Relaxed structures: P-3m1 PtSe2(0001) on F-43m BAs(110)

5 cells of PtSe2(0001) on 4 of BAs(110), with [1-100] along [1-10]; the film is strained by +4.6% and +2.5% in the plane and −5.3% along its normal. The learned potential PET-MAD placed the film on the substrate, for up to three pairs of terminations. DFT then relaxed up to 6 Å on each side of the interface, with the rest of the substrate held and the rest of the film rigid, and the same atoms of each slab alone.

The strained slab of P-3m1 PtSe2(0001) alone (15 Pt and 30 Se atoms), relaxed in r2SCAN+rVV10:
45
Lattice="-6.7606 0 0 -3.3803 -9.5609 0 0 0 25.92" pbc="T T F"
Se -3.366 -9.043 6.689
Se -6.746 -7.131 6.689
Se -3.366 -5.218 6.689
Se -6.746 -3.306 6.689
Se -3.366 -1.394 6.689
Pt -7.883 -9.044 7.931
Pt -4.503 -7.131 7.931
Pt -7.883 -5.219 7.931
Pt -4.503 -3.307 7.931
Pt -1.123 -1.395 7.931
Se -5.639 -9.043 9.154
Se -9.019 -7.132 9.154
Se -5.639 -5.219 9.153
Se -2.258 -3.307 9.154
Se -5.639 -1.395 9.154
Se -3.42 -9.041 11.73
Se -6.8 -7.129 11.73
Se -3.42 -5.217 11.73
Se -6.8 -3.304 11.73
Se -3.42 -1.392 11.73
Pt -7.933 -9.041 12.962
Pt -4.552 -7.128 12.962
Pt -7.933 -5.216 12.962
Pt -4.553 -3.304 12.962
Pt -1.172 -1.392 12.962
Se -5.684 -9.041 14.191
Se -9.064 -7.128 14.191
Se -5.684 -5.216 14.191
Se -2.304 -3.304 14.191
Se -5.684 -1.392 14.191
Se -3.464 -9.046 16.815
Se -6.844 -7.134 16.815
Se -3.464 -5.222 16.815
Se -6.844 -3.309 16.815
Se -3.464 -1.397 16.815
Pt -7.979 -9.046 18.035
Pt -4.599 -7.134 18.035
Pt -7.979 -5.221 18.035
Pt -4.599 -3.309 18.035
Pt -1.218 -1.397 18.035
Se -5.736 -9.046 19.267
Se -9.116 -7.134 19.267
Se -5.736 -5.222 19.267
Se -2.355 -3.31 19.267
Se -5.736 -1.398 19.267
